Relaxed structures: amorphous As22Ge17Se61

A learned potential made each cell by melting and quenching, and DFT then relaxed it at 0 K.

A cell of the glass, with its volume free (As22Ge17Se61), relaxed in r2SCAN+rVV10:
100
Lattice="14.4877 0 0 0 14.4877 0 0 0 14.4877" pbc="T T T"
As 13.021 11.581 0.013
Se 1.575 1.993 0.104
As 3.231 0.229 0.174
Se 4.521 11.218 0.276
As 6.963 6.189 0.417
Se 9.703 9.024 0.407
Se 14.104 13.693 0.404
Ge 3.235 9.225 0.555
As 1.811 12.724 0.709
Se 12.844 4.284 0.963
Se 7.907 2.043 1.101
Se 9.232 5.808 1.274
As 13.796 6.48 1.283
Se 1.013 9.672 1.324
As 6.371 8.333 1.579
Ge 10.608 12.596 1.819
Se 4.153 7.539 1.986
Se 11.012 0.385 2.419
Se 12.356 11.098 2.361
Ge 8.532 3.925 2.464
Se 8.545 11.754 2.612
As 9.484 9.503 2.773
Se 1.056 5.934 2.89
As 1.409 11.561 2.936
Se 7.381 0.807 2.997
Se 3.694 2.171 3.046
Se 12.289 7.274 3.036
Se 7.513 8.304 3.65
Se 6.625 4.536 3.774
Se 3.576 11.061 3.791
Se 10.27 3.232 3.951
Ge 5.79 2.374 4.16
Se 0.961 14.39 4.217
As 9.704 0.935 4.305
Ge 14.22 7.178 4.406
As 2.9 8.883 4.804
Se 0.531 9.361 4.998
As 2.523 1.571 5.106
Se 0.805 3.303 5.15
Se 10.685 10.507 5.637
Se 7.038 12.241 5.728
Se 10.022 6.603 5.814
Ge 14.3 0.096 6.305
Se 5.799 1.366 6.291
Se 12.311 1.434 6.423
Se 13.723 6.18 6.504
Se 6.044 6.497 6.749
Ge 8.988 11.615 6.924
As 10.69 8.501 7.075
Se 13.353 12.564 7.126
Se 3.214 9.205 7.154
Se 8.468 3.58 7.252
Ge 8.197 5.947 7.294
Se 3.065 4.241 7.43
As 13.191 8.34 7.433
As 5.634 9.446 7.44
As 5.268 12.029 7.399
As 0.83 3.326 7.557
As 6.148 3.337 7.741
Se 1.33 0.938 7.938
Se 9.491 13.719 8.007
Ge 11.807 14.162 8.015
Se 8.602 9.965 8.552
Se 6.039 12.84 9.499
Se 6.23 1.73 9.63
Se 8.704 6.736 9.554
Se 12.544 7.533 9.617
Se 1.292 9.795 9.621
Se 11.074 3.477 9.672
Ge 3.194 4.706 9.749
Se 5.388 9.082 9.824
Se 1.703 6.54 9.885
Ge 7.027 10.782 10.144
Se 12.543 0.352 10.187
As 0.692 12.07 10.2
Se 5.295 5.458 10.49
Se 2.444 2.712 10.764
Ge 9.626 4.972 10.812
Ge 13.836 9.124 10.794
As 10.554 1.543 10.981
Se 12.973 11.338 11.006
Ge 6.081 3.386 11.303
Se 14.021 4.086 11.626
Se 8.642 10.745 11.879
Ge 0.767 6.064 12.014
Se 8.166 3.821 12.332
Se 3.071 13.95 12.329
As 3.992 10.869 12.356
Se 10.86 6.104 12.509
As 1.735 11.933 12.49
Se 3.477 8.532 12.795
Se 7.317 7.446 12.888
Se 14.153 8.004 12.883
Ge 2.815 3.286 13.059
Ge 12.24 4.273 13.144
Se 11.4 2.045 13.212
Se 5.095 2.72 13.385
Se 2.41 5.561 13.671
As 7.622 9.694 13.83
Se 10.908 12.666 13.955

A cell of the glass, with its volume free (As22Ge17Se61), relaxed in r2SCAN+rVV10:
100
Lattice="14.4587 0 0 0 14.4587 0 0 0 14.4587" pbc="T T T"
As 9.337 2.195 0.218
Se 9.568 4.546 0.537
Se 3.758 10.273 0.485
Se 3.269 4.982 0.582
As 3.933 2.642 0.662
Se 12.695 7.578 1.013
Se 0.392 10.403 0.996
Se 10.64 11.009 1.085
As 0.876 12.757 1.095
As 3.356 12.587 1.186
Se 1.82 1.584 1.356
Se 12.766 2.333 1.481
Se 6.093 0.037 1.553
Se 6.698 6.821 1.639
Ge 12.641 9.873 1.698
Ge 11.906 0.17 1.956
Ge 8.111 5.029 2.349
Ge 4.614 5.927 2.315
Se 6.894 3.084 2.928
Se 0.695 5.624 3.026
Se 3.58 7.916 3.037
Se 9.789 0.308 3.055
Se 7.115 10.849 3.194
Ge 5.898 12.882 3.285
Se 3.576 12.483 3.591
Se 13.103 13.411 3.614
Se 11.91 9.656 3.946
Ge 5.193 4.314 4.087
Se 9.346 5.743 4.232
Se 3.3 2.944 4.435
As 13.512 6.73 4.428
As 2.387 6.448 4.507
Ge 11.211 14.218 4.875
Se 6.862 14.201 4.995
As 7.392 6.909 5.122
As 13.711 10.416 5.302
Se 0.636 8.231 5.494
Ge 7.06 10.541 5.552
Se 12.45 1.581 5.811
As 13.583 4.647 5.815
Se 9.206 9.559 6.02
Se 5.946 5.203 6.131
Se 1.424 1.048 6.247
Se 10.044 12.809 6.325
As 3.748 1.662 6.495
Se 8.638 2.366 6.496
Se 5.353 9.139 6.484
Se 6.479 12.591 6.659
Se 2.144 12.058 7.033
Ge 10.886 2.81 7.101
Se 11.563 5.083 7.111
Se 0.894 5.357 7.233
As 8.634 7.555 7.161
Se 12.492 10.035 7.322
As 11.971 12.367 7.709
As 0.831 13.884 7.944
Se 3.619 3.234 8.353
As 6.605 8.351 8.398
As 1.231 3.452 8.678
Ge 8.451 1.99 8.856
Se 2.61 8.48 9.012
Se 7.397 10.546 9.093
Ge 2.361 10.851 9.088
As 4.242 13.863 9.189
Se 10.765 2.147 9.386
Se 13.248 7.485 9.411
Se 6.992 3.712 9.647
Se 7.662 14.352 9.631
Se 10.782 12.256 9.775
Se 2.032 0.043 9.94
As 9.601 10.145 10.015
Se 4.321 11.637 10.143
As 13.479 5.26 10.305
Ge 0.653 8.595 10.373
Se 0.371 10.966 10.389
Se 1.431 4.966 10.605
Se 8.83 7.048 10.628
As 5.7 0.634 10.831
As 8.408 4.688 11.314
Se 8.862 11.113 12.126
Se 12.197 9.6 12.19
Se 14.258 2.137 12.287
Se 5.635 8.941 12.397
Se 12.498 5.546 12.488
Se 5.659 13.209 12.5
Ge 7.555 7.511 12.601
Se 1.09 7.856 12.597
Se 10.618 2.389 12.659
Se 6.582 5.34 12.723
Se 3.479 2.196 12.76
Ge 13.237 7.691 13.162
Se 1.266 13.178 13.176
Ge 1.541 1.062 13.518
Se 7.237 1.873 13.46
Ge 10.265 9.838 13.521
Ge 12.532 1.508 13.722
As 5.897 10.668 13.988
As 7.38 13.991 14.019
Se 12.038 13.691 14.236
Se 9.147 7.91 14.332

A cell of the glass, with its volume free (As22Ge17Se61), relaxed in r2SCAN+rVV10:
100
Lattice="14.403 0 0 0 14.403 0 0 0 14.403" pbc="T T T"
Se 2.709 11.694 0.021
Se 8.308 2.652 0.142
Se 9.371 10.077 0.062
Se 3.562 7.467 0.258
As 5.922 2.47 0.423
Ge 7.877 8.286 0.373
As 7.757 11.746 0.765
Se 5.508 0.147 0.941
Se 9.43 13.429 0.96
Se 8.912 6.28 1.136
Se 12.504 7.244 1.218
As 1.931 6.042 1.305
Se 11.994 1.156 1.412
Se 1.195 0.478 1.469
Ge 13.509 13.774 1.496
Se 6.21 8.895 1.94
As 2.526 12.983 2.017
Se 0.442 9.602 2.053
Se 13.641 4.128 2.975
As 11.436 5.023 3.172
Ge 5.799 0.298 3.307
Ge 0.901 11.591 3.378
As 12.732 1.972 3.612
As 6.088 3.734 3.572
Se 13.226 12.706 3.596
Se 8.053 0.706 3.886
Se 4.78 5.71 3.865
Ge 7.512 9.251 3.888
Se 5.025 12.575 3.973
Se 10.596 2.923 4.128
Se 8.801 11.265 4.178
Se 4.48 2.039 4.261
Se 8.783 7.337 4.386
Se 13.963 7.272 4.878
Ge 6.817 11.84 5.35
As 11.745 6.329 5.352
Se 1.917 11.086 5.436
Se 7.556 4.004 5.458
Se 5.886 9.651 5.587
Se 1.807 4.049 5.792
Se 2.871 7.79 5.885
Ge 3.644 5.54 5.954
As 7.482 1.656 6.07
Se 10.605 14.02 6.161
Ge 0.216 5.661 6.47
Se 12.579 4.515 6.735
As 7.99 7.471 6.7
As 9.832 1.732 7.037
Se 12.956 11.629 7.017
Se 7.038 13.117 7.327
As 4.619 13.665 7.262
Se 9.298 9.408 7.407
Se 1.212 0.056 7.591
Se 9.297 5.656 7.635
Ge 1.129 11.927 7.73
Se 4.926 5.031 7.869
As 2.301 8.236 8.146
As 11.948 13.552 8.143
Se 3.939 11.588 8.347
Se 0.519 6.648 8.602
As 10.985 6.935 8.767
As 12.411 10.279 9.064
Se 9.16 0.707 9.182
Se 4.704 0.788 9.15
Ge 4.056 6.826 9.203
Se 6.175 7.865 9.392
Se 10.739 11.982 9.543
Ge 2.329 0.561 9.607
Se 9.523 8.66 9.629
Se 12.631 2.584 9.786
Se 0.049 10.793 10.319
Ge 10.44 2.107 10.609
Se 1.606 2.654 10.567
Se 9.175 4.104 10.736
As 4.338 12.275 10.676
As 11.191 5.46 10.832
Se 2.692 6.254 11.082
Se 7.55 10.983 11.245
Ge 5.97 9.245 11.298
Se 2.275 13.35 11.365
Se 3.746 10.065 11.538
As 13.988 1.875 11.663
Se 7.229 14.264 12.108
Se 10.615 7.356 12.202
Se 14.136 5.688 12.449
Se 0.091 9.318 12.443
Se 10.957 0.678 12.453
Se 5.938 4.699 12.525
Se 5.102 2.494 12.555
Se 6.709 7.564 12.827
As 6.451 12.215 13.003
Ge 3.854 5.701 13.081
Ge 8.893 0.553 13.635
As 13.755 3.636 13.633
Se 11.311 3.849 13.805
Se 13.169 12.369 14.026
Ge 10.928 6.157 14.221
As 0.131 7.197 14.256
Se 2.575 4.13 14.372
Ge 0.497 10.768 14.353

A cell of the glass, with its volume free (As22Ge17Se61), relaxed in r2SCAN+rVV10:
100
Lattice="14.3791 0 0 0 14.3791 0 0 0 14.3791" pbc="T T T"
Se 3.007 13.622 0.023
Se 1.262 4.59 0.108
As 4.69 4.493 0.208
Se 9.877 9.749 0.254
Se 7.109 4.085 0.514
Ge 10.643 7.501 0.613
Ge 0.399 13.649 0.591
Ge 14.194 2.796 0.711
Se 1.598 9.068 0.815
Se 13.007 7.484 1.037
Se 12.077 12.891 1.044
As 7.67 9.734 1.193
Se 4.185 6.51 1.432
As 6.497 1.994 1.485
Se 12.012 3.328 1.531
Se 7.634 12.078 1.746
Se 4.225 2.77 1.838
As 14.043 10.045 1.818
Ge 3.157 12.415 1.969
Se 4.316 10.325 2.268
Se 9.683 6.365 2.441
Se 0.506 1.474 2.619
Se 0.85 12.183 2.696
As 10.05 13.916 3.151
Se 6.778 6.616 3.412
As 12.915 6.631 3.387
Ge 5.88 11.757 3.366
Ge 12.754 2.226 3.515
Se 4.498 13.679 3.529
Se 7.738 2.412 3.552
Se 1.547 4.785 3.635
As 4.571 5.737 3.707
As 10.848 7.851 3.946
As 7.771 0.085 4.038
Se 10.235 11.786 4.268
Se 11.338 0.796 4.718
Se 3.659 7.755 4.665
Se 14.187 8.208 4.664
Ge 1.608 6.699 5.089
Se 9.652 4.522 5.366
Se 6.603 10.778 5.403
Se 12.923 3.592 5.49
Ge 7.618 5.779 5.453
Ge 0.899 3.771 5.689
Se 2.216 11.432 6.04
Ge 8.578 12.02 5.994
As 10.643 6.583 6.125
Se 1.928 1.693 6.18
Se 5.9 4.506 6.431
Se 8.118 14.322 6.399
Se 12.985 11.918 6.714
Se 8.503 7.526 6.798
As 11.383 10.124 6.809
Se 1.348 5.552 7.172
Se 3.524 12.98 7.274
Se 1.567 9.802 7.563
Se 4.068 7.504 7.875
As 13.196 0.904 8.016
Se 9.477 11.124 7.977
As 1.206 1.624 8.495
Se 11.805 2.848 8.572
As 6.086 5.545 8.621
Se 12.415 9.124 8.74
As 14.037 10.947 8.674
As 1.694 13.495 8.722
Se 5.272 0.869 9.011
As 7.898 3.835 9.318
Se 4.05 4.439 9.28
Se 8.943 0.453 9.723
Se 6.172 11.438 9.818
As 3.454 8.153 9.946
Se 9.538 5.424 10.059
Se 12.813 14.266 10.213
Ge 11.028 1.485 10.328
Ge 4.924 2.7 10.577
Se 8.846 8.749 10.573
Ge 5.088 13.476 10.583
Se 0.756 4.78 10.662
Se 2.688 13.254 10.901
Se 5.329 7.358 11.359
Se 7.011 3.309 11.503
As 1.979 6.668 11.522
Ge 7.68 10.604 11.508
Se 0.159 8.305 11.562
As 8.541 6.703 11.865
Ge 8.366 14.197 11.919
Se 10.491 2.74 12.282
Se 3.464 10.445 12.253
Se 9.345 12.064 12.318
Se 3.513 2.145 12.412
Ge 1.423 3.345 12.436
Se 6.073 14.132 12.652
Se 0.05 11.85 12.831
Se 14.238 1.586 13.042
Se 10.679 6.307 12.966
Ge 1.295 9.848 12.963
As 4.62 8.578 13.265
Se 9.795 0.876 13.522
Se 6.324 10.379 13.576
As 12.645 10.954 14.297

A cell of the glass, with its volume free (As22Ge17Se61), relaxed in r2SCAN+rVV10:
100
Lattice="14.4146 0 0 0 14.4146 0 0 0 14.4146" pbc="T T T"
Se 13.652 0.225 0.31
Se 12.036 9.608 0.335
As 3.002 4.613 0.386
Se 2.818 11.956 0.545
Se 6.053 6.452 0.593
Se 7.172 2.743 0.695
Ge 7.331 8.404 1.083
As 14.207 10.029 1.185
As 13.026 6.444 1.536
Se 5.778 10.112 1.463
As 2.369 14.084 1.575
Se 11.102 3.638 1.662
As 11.175 7.999 1.84
As 10.14 14.047 1.912
Se 0.429 7.833 2.367
Se 4.509 14.239 2.633
As 2.135 4.955 2.718
Ge 13.497 14.057 2.658
Se 11.745 12.512 2.863
Ge 10.81 1.753 3.142
Se 1.786 2.59 3.207
As 12.372 4.808 3.337
Se 8.261 8.232 3.295
Se 8.296 13.391 3.259
Se 1.118 13.247 3.525
As 8.525 5.81 3.609
As 5.316 9.2 3.666
As 13.935 9.736 3.659
Se 3.328 10.619 3.832
Se 4.059 5.75 3.863
Se 11.729 9.048 3.934
Se 12.998 1.499 4.034
Ge 3.691 1.497 4.104
Se 9.19 2.421 4.748
Se 5.6 2.698 4.779
Se 10.65 5.771 4.758
Se 6.641 10.636 5.064
Ge 8.751 0.148 5.292
Se 3.008 7.32 5.322
Se 7.204 5.659 5.614
As 4.558 11.765 5.599
Se 3.105 0.522 6.218
Se 10.695 13.637 6.265
Ge 5.351 1.22 6.621
Se 13.194 11.47 6.578
Se 7.028 13.957 6.816
As 1.753 9.664 6.931
Se 12.248 2.769 7.072
Se 2.096 3.96 7.077
As 8.808 6.44 7.258
Se 10.436 9.567 7.388
Ge 2.742 6.239 7.459
As 4.108 10.209 7.483
Ge 11.402 0.737 8.017
Se 12.443 6.306 8.319
As 0.538 11.45 8.256
Se 7.144 7.791 8.374
As 11.728 11.459 8.505
Ge 11.249 4.237 8.632
Se 8.877 4.429 8.592
Se 1.422 7.92 8.562
Se 5.623 2.188 8.726
Ge 3.655 3.526 8.836
Se 4.538 5.735 8.959
Se 4.097 12.088 8.997
Ge 8.834 9.289 9.058
Se 13.015 14.006 9.228
Se 9.747 1.281 9.639
Se 7.911 11.417 9.587
Se 13.509 10.3 9.801
Ge 5.714 11.061 10.414
Se 1.17 5.444 10.547
Ge 13.233 5.727 10.466
Se 2.472 2.639 10.703
Se 10.152 8.245 10.803
Se 11.938 3.798 10.863
Se 5.087 8.825 10.909
As 3.592 0.548 11.306
As 11.324 0.64 11.417
Se 1.359 14.161 11.646
Se 7.091 0.433 11.713
Se 1.821 10.225 11.879
Se 5.975 4.188 12.017
As 8.357 7.463 12.17
Se 10.255 12.99 12.168
Se 13.117 7.039 12.483
Se 5.256 11.99 12.547
Ge 0.756 5.872 12.845
As 4.088 9.872 12.865
Ge 1.441 12.245 13.037
Ge 6.053 2.055 13.097
Se 10.032 1.904 13.197
Se 9.486 5.612 13.295
As 8.748 14.337 13.468
Se 3.908 1.241 13.621
Se 8.7 9.238 13.773
Se 13.536 12.491 13.751
Ge 7.344 4.792 13.87
Se 2.584 6.883 13.945
Se 0.785 3.856 14.135

A cell of the glass, with its volume free (As22Ge17Se61), relaxed in r2SCAN+rVV10:
100
Lattice="14.3836 0 0 0 14.3836 0 0 0 14.3836" pbc="T T T"
Se 2.013 6.895 0.334
Ge 2.964 9.066 0.293
Se 4.583 12.441 0.915
Se 7.02 1.951 1.09
Ge 9.834 10.027 1.35
Se 1.339 10.511 1.289
Se 3.39 3.446 1.43
Se 12.102 9.285 1.445
As 6.196 10.773 1.462
Se 4.869 8.729 1.637
Se 9.357 12.328 1.728
As 14.083 14.19 1.778
As 9.75 6.739 2.303
Ge 5.545 3.285 2.38
Se 6.141 5.563 2.356
Se 14.158 4.296 2.56
As 2.921 11.811 2.554
Se 1.982 14.051 2.557
Se 8.626 8.815 2.987
Se 12.918 12.631 3.202
Ge 0.287 2.162 3.667
Ge 8.106 5.514 3.661
Se 0.333 8.037 3.659
Ge 12.399 8.457 3.675
Se 3.02 5.774 3.912
Se 6.424 11.09 3.894
Se 9.166 3.432 4.03
Se 8.121 14.299 4.012
Se 11.275 6.431 4.119
As 5.86 13.402 4.093
Ge 0.642 5.729 4.176
Se 5.265 2.525 4.609
Se 12.445 1.897 4.802
Ge 7.545 1.986 4.994
Ge 12.888 14.037 5.127
Se 11.742 10.04 5.34
Se 3.027 9.045 5.369
Se 7.694 6.837 5.606
Se 1.707 2.926 5.701
As 3.633 6.788 5.957
Se 0.679 13.494 6.12
As 13.869 10.029 6.447
As 0.285 4.783 6.451
Se 5.719 13.36 6.535
As 4.814 9.833 6.733
Se 3.802 12.023 6.673
Se 8.454 10.704 6.894
Se 11.557 13.115 6.852
As 7.114 5.079 7.147
Se 7.327 1.685 7.348
Se 1.861 6.166 7.545
Ge 1.675 1.122 7.555
Se 9.46 4.51 7.659
Se 12.25 7.003 7.739
As 13.606 12.206 7.721
As 9.496 2.161 8.29
As 9.532 9.135 8.399
Se 14.012 2.03 8.561
Se 6.665 6.968 8.586
As 13.303 8.94 8.651
As 7.204 11.507 8.789
Se 4.091 8.925 8.914
Se 2.286 10.436 9.322
Se 11.42 10.36 9.313
Se 8.881 13.174 9.307
As 10.738 6.374 9.591
Se 5.443 14.312 9.837
Se 5.676 3.631 9.96
As 3.264 3.325 10.129
Se 8.012 9.695 10.189
Se 1.883 13.798 10.344
Se 11.763 4.326 10.396
Ge 14.287 0.752 10.491
As 5.741 5.965 10.608
Se 8.814 2.177 10.669
Ge 7.645 0.102 10.833
Se 12.536 13.541 10.812
Ge 3.613 0.966 10.975
Se 1.104 7.382 11.117
Se 7.981 6.043 11.471
As 1.495 9.74 11.456
Se 11.432 7.643 11.647
Se 2.896 4.424 12.216
Se 14.034 2 12.511
Ge 11.626 5.457 12.491
Se 3.667 9.767 12.522
Se 10.631 11.228 12.698
Ge 12.777 0.035 13.011
Se 7.377 13.526 13.025
Se 3.726 0.783 13.301
As 0.093 7.475 13.329
As 6.731 3.014 13.351
Se 9.059 9.683 13.509
Ge 4.257 3.071 13.637
Se 13.673 5.255 13.678
As 7.807 5.314 13.769
Ge 9.581 13.049 13.842
Se 10.726 0.739 13.953
Se 10.072 4.407 14.023
Se 14.048 12.798 14.171
